Relaxed structures: Fm-3m Rh(100) on P-3m1 Ba3MgNb2O9(10-12)

10 cells of Rh(100) on 1 of Ba3MgNb2O9(10-12), with [01-3] along [1-210]; the film is strained by +1.9% and −4.0% in the plane and +1.1% along its normal. The learned potential PET-MAD placed the film on the substrate, for up to three pairs of terminations. DFT then relaxed up to 6 Å on each side of the interface, with the rest of the substrate held and the rest of the film rigid, and the same atoms of each slab alone.

The interface (21 Ba, 7 Mg, 14 Nb, 63 O and 70 Rh atoms), relaxed in r2SCAN+rVV10:
175
Lattice="5.7618 0 0 0 12.2314 0 0 0 46.08" pbc="T T F"
O 1.43 2.07 6.596
O 4.348 2.088 6.593
O 4.445 10.164 6.719
Ba 0.026 0.127 7.609
Nb 2.893 2.198 7.647
Ba 0.01 3.931 7.84
O 2.886 4.183 7.832
O 2.773 8.171 7.752
O 2.873 12.175 7.93
Ba 0.065 8.261 7.968
Nb 3.094 10.21 7.986
Mg 2.879 6.175 8.171
O 1.332 10.17 9.034
O 1.355 6.129 9.343
O 4.418 6.193 9.322
O 1.422 2.145 9.362
O 4.339 2.12 9.354
O 4.197 10.107 9.454
O 0.003 0.072 10.727
Ba 2.873 0.082 10.743
Nb 5.761 6.157 10.726
Nb 0 1.975 10.789
Ba 2.879 4.02 10.78
O 5.743 4.153 10.793
O 0.029 8.103 10.8
Ba 2.862 8.189 10.823
Mg 0.028 10.224 10.754
O 1.401 2.075 12.157
O 4.36 2.075 12.157
O 1.441 6.142 12.211
O 4.321 6.142 12.211
O 1.48 10.208 12.265
O 4.282 10.208 12.265
O 2.881 4.166 13.638
Nb 2.881 10.267 13.581
Ba 0 0.023 13.654
Mg 2.881 2.062 13.653
Ba 0 4.101 13.652
Nb 2.881 6.088 13.726
Ba 0 8.177 13.653
O 2.881 8.177 13.653
O 2.881 12.189 13.668
O 1.48 6.147 15.042
O 4.282 6.147 15.042
O 1.401 2.048 15.15
O 4.36 2.048 15.15
O 1.441 10.213 15.096
O 4.321 10.213 15.096
O 0 0.017 16.538
Ba 2.881 0.017 16.538
Nb 0 2.107 16.466
Ba 2.881 4.094 16.539
Mg 0 6.133 16.538
O 0 8.238 16.523
Ba 2.881 8.172 16.537
O 0 4.029 16.553
Nb 0 10.159 16.611
O 1.401 10.218 17.927
O 4.36 10.218 17.927
O 1.441 2.053 17.981
O 4.321 2.053 17.981
O 1.48 6.119 18.035
O 4.282 6.119 18.035
Ba 0 0.012 19.422
O 2.881 0.077 19.408
Ba 0 4.089 19.423
O 2.881 4.089 19.423
Nb 2.881 6.179 19.351
O 2.881 8.1 19.438
Ba 0 8.165 19.424
Mg 2.881 10.204 19.423
Nb 2.881 1.999 19.496
O 1.48 2.058 20.812
O 4.282 2.058 20.812
O 1.441 6.124 20.866
O 4.321 6.124 20.866
O 1.401 10.191 20.92
O 4.36 10.191 20.92
Mg 5.758 2.053 22.305
Ba 2.866 4.103 22.289
O 0.01 4.162 22.284
O 5.743 8.124 22.284
Ba 2.885 8.193 22.299
Nb 0.015 10.265 22.254
O 0 12.185 22.324
Ba 2.881 12.192 22.281
Nb 5.756 6.09 22.378
O 4.208 2.082 23.716
O 1.466 10.14 23.651
O 4.341 10.179 23.733
O 1.365 6.138 23.757
O 4.373 6.095 23.751
O 1.297 2.05 23.995
O 2.881 12.223 25.024
Nb 2.917 2.08 25.062
O 2.794 4.016 25.142
Mg 2.869 6.12 25.14
O 2.909 8.21 25.139
Ba 5.728 4.101 25.203
Ba 0.025 8.182 25.183
Ba 5.734 12.228 25.219
Nb 2.906 10.143 25.274
O 1.283 10.229 26.223
O 4.205 2.019 26.54
O 4.368 10.177 26.538
Rh 2.741 1.592 28.043
Rh 3.93 5.283 28.139
Rh 0.464 6.464 28.135
Rh 2.757 7.643 28.134
Rh 5.138 2.85 28.162
Rh 1.645 4.058 28.16
Rh 5.055 8.882 28.178
Rh 1.593 10.161 28.194
Rh 3.915 11.429 28.175
Rh 0.494 0.371 28.285
Rh 4.497 0.969 30.041
Rh 1.085 2.207 30.018
Rh 3.365 3.437 30.03
Rh 5.662 4.622 29.998
Rh 2.19 5.886 30.017
Rh 4.503 7.094 30.012
Rh 1.031 8.318 30.013
Rh 3.332 9.519 30.05
Rh 5.647 10.769 30.071
Rh 2.221 11.975 30.059
Rh 5.09 2.822 31.949
Rh 1.627 4.041 31.922
Rh 3.932 5.254 31.924
Rh 0.469 6.486 31.939
Rh 2.773 7.703 31.939
Rh 5.078 8.917 31.947
Rh 1.619 10.145 31.945
Rh 0.474 0.378 31.95
Rh 2.785 1.596 31.95
Rh 3.929 11.374 31.952
Rh 4.506 0.98 33.858
Rh 1.049 2.203 33.858
Rh 3.354 3.426 33.858
Rh 5.659 4.649 33.858
Rh 2.201 5.873 33.858
Rh 4.506 7.096 33.858
Rh 1.049 8.319 33.858
Rh 3.354 9.542 33.858
Rh 5.659 10.765 33.858
Rh 2.201 11.988 33.858
Rh 0.472 0.368 35.773
Rh 2.777 1.592 35.773
Rh 5.082 2.815 35.773
Rh 1.624 4.038 35.773
Rh 3.929 5.261 35.773
Rh 0.472 6.484 35.773
Rh 2.777 7.707 35.773
Rh 5.082 8.93 35.773
Rh 1.624 10.153 35.773
Rh 3.929 11.377 35.773
Rh 4.505 0.984 37.681
Rh 1.048 2.207 37.681
Rh 3.353 3.43 37.681
Rh 5.658 4.654 37.681
Rh 2.201 5.877 37.681
Rh 4.505 7.1 37.681
Rh 1.048 8.323 37.681
Rh 3.353 9.546 37.681
Rh 5.658 10.769 37.681
Rh 2.201 11.992 37.681
Rh 0.474 0.372 39.519
Rh 2.779 1.596 39.519
Rh 5.083 2.819 39.519
Rh 1.626 4.042 39.519
Rh 3.931 5.265 39.519
Rh 0.474 6.488 39.519
Rh 2.779 7.711 39.519
Rh 5.083 8.934 39.519
Rh 1.626 10.158 39.519
Rh 3.931 11.381 39.519

The slab of P-3m1 Ba3MgNb2O9(10-12) alone (21 Ba, 7 Mg, 14 Nb and 63 O atoms), relaxed in r2SCAN+rVV10:
105
Lattice="5.7618 0 0 0 12.2314 0 0 0 33.6" pbc="T T F"
O 1.43 2.07 6.859
O 4.348 2.088 6.856
O 4.445 10.164 6.982
Ba 0.026 0.127 7.872
Nb 2.893 2.198 7.91
O 2.773 8.171 8.015
Ba 0.01 3.931 8.103
O 2.886 4.183 8.095
Ba 0.065 8.261 8.231
Nb 3.094 10.21 8.249
O 2.873 12.175 8.193
Mg 2.879 6.175 8.434
O 1.332 10.17 9.297
O 1.422 2.145 9.625
O 4.339 2.12 9.617
O 1.355 6.129 9.607
O 4.418 6.193 9.585
O 4.197 10.107 9.717
O 0.003 0.072 10.99
Ba 2.873 0.082 11.006
Ba 2.879 4.02 11.043
Nb 5.761 6.157 10.989
Mg 0.028 10.224 11.017
Nb 0 1.975 11.052
O 5.743 4.153 11.056
O 0.029 8.103 11.063
Ba 2.862 8.189 11.086
O 1.401 2.075 12.419
O 4.36 2.075 12.419
O 1.441 6.142 12.474
O 4.321 6.142 12.474
O 1.48 10.208 12.528
O 4.282 10.208 12.528
Nb 2.881 10.267 13.844
Ba 0 0.023 13.917
Mg 2.881 2.062 13.916
Ba 0 4.101 13.915
O 2.881 4.166 13.901
Ba 0 8.177 13.916
O 2.881 8.177 13.916
O 2.881 12.189 13.931
Nb 2.881 6.088 13.989
O 1.48 6.147 15.305
O 4.282 6.147 15.305
O 1.401 2.048 15.413
O 4.36 2.048 15.413
O 1.441 10.213 15.359
O 4.321 10.213 15.359
Nb 0 2.107 16.729
O 0 0.017 16.801
Ba 2.881 0.017 16.801
O 0 4.029 16.816
Ba 2.881 4.094 16.802
Mg 0 6.133 16.801
O 0 8.238 16.786
Ba 2.881 8.172 16.8
Nb 0 10.159 16.874
O 1.441 2.053 18.244
O 4.321 2.053 18.244
O 1.401 10.218 18.19
O 4.36 10.218 18.19
O 1.48 6.119 18.298
O 4.282 6.119 18.298
Nb 2.881 6.179 19.614
Ba 0 0.012 19.685
O 2.881 0.077 19.671
Ba 0 4.089 19.686
O 2.881 4.089 19.686
O 2.881 8.1 19.701
Ba 0 8.165 19.687
Mg 2.881 10.204 19.686
Nb 2.881 1.999 19.759
O 1.48 2.058 21.075
O 4.282 2.058 21.075
O 1.441 6.124 21.129
O 4.321 6.124 21.129
O 1.401 10.191 21.183
O 4.36 10.191 21.183
Ba 2.86 4.073 22.516
O 0.029 4.162 22.54
Nb 0 10.29 22.547
Mg 0.03 2.045 22.58
Nb 0 6.108 22.605
O 5.741 8.118 22.554
Ba 2.879 8.252 22.556
O 0.004 12.196 22.616
Ba 2.871 12.186 22.595
O 4.191 2.158 23.877
O 1.361 6.138 23.985
O 4.419 6.063 24.012
O 1.42 10.123 23.974
O 4.339 10.154 23.982
O 1.325 2.093 24.315
Mg 2.88 6.099 25.156
Nb 3.094 2.065 25.349
O 2.877 0.081 25.395
Ba 0.055 4.016 25.37
O 2.896 8.091 25.491
Ba 0.011 8.324 25.501
O 2.775 4.089 25.575
Nb 2.897 10.076 25.69
Ba 0.025 12.142 25.697
O 4.441 2.097 26.613
O 1.44 10.197 26.747
O 4.351 10.181 26.747

The strained slab of Fm-3m Rh(100) alone (70 Rh atoms), relaxed in r2SCAN+rVV10:
70
Lattice="5.7618 0 0 0 12.2314 0 0 0 25.6" pbc="T T F"
Rh 0.46 0.339 7.139
Rh 2.766 1.563 7.138
Rh 5.07 2.787 7.139
Rh 1.613 4.011 7.139
Rh 3.918 5.233 7.138
Rh 0.461 6.455 7.139
Rh 2.766 7.678 7.139
Rh 5.07 8.902 7.139
Rh 1.615 10.126 7.138
Rh 3.918 11.348 7.138
Rh 4.49 0.95 8.98
Rh 1.033 2.173 8.978
Rh 3.338 3.395 8.979
Rh 5.642 4.619 8.979
Rh 2.186 5.842 8.978
Rh 4.49 7.065 8.98
Rh 1.033 8.288 8.977
Rh 3.339 9.511 8.979
Rh 5.643 10.734 8.979
Rh 2.186 11.957 8.979
Rh 0.457 0.339 10.889
Rh 2.761 1.562 10.888
Rh 5.065 2.784 10.889
Rh 1.608 4.008 10.889
Rh 3.913 5.231 10.89
Rh 0.456 6.454 10.889
Rh 2.761 7.678 10.889
Rh 5.067 8.899 10.888
Rh 1.608 10.124 10.889
Rh 3.914 11.347 10.889
Rh 4.49 0.949 12.802
Rh 1.033 2.172 12.802
Rh 3.338 3.395 12.802
Rh 5.643 4.618 12.802
Rh 2.186 5.841 12.802
Rh 4.49 7.065 12.802
Rh 1.033 8.288 12.802
Rh 3.338 9.511 12.802
Rh 5.643 10.734 12.802
Rh 2.186 11.957 12.802
Rh 0.456 0.337 14.716
Rh 2.761 1.56 14.716
Rh 5.066 2.784 14.716
Rh 1.609 4.007 14.716
Rh 3.913 5.23 14.716
Rh 0.456 6.453 14.716
Rh 2.761 7.676 14.716
Rh 5.066 8.899 14.716
Rh 1.609 10.122 14.716
Rh 3.913 11.345 14.716
Rh 4.49 0.953 16.624
Rh 1.032 2.176 16.624
Rh 3.337 3.399 16.624
Rh 5.642 4.622 16.624
Rh 2.185 5.846 16.624
Rh 4.49 7.069 16.624
Rh 1.032 8.292 16.624
Rh 3.337 9.515 16.624
Rh 5.642 10.738 16.624
Rh 2.185 11.961 16.624
Rh 0.458 0.341 18.462
Rh 2.763 1.564 18.462
Rh 5.067 2.788 18.462
Rh 1.61 4.011 18.462
Rh 3.915 5.234 18.462
Rh 0.458 6.457 18.462
Rh 2.763 7.68 18.462
Rh 5.067 8.903 18.462
Rh 1.61 10.127 18.462
Rh 3.915 11.35 18.462
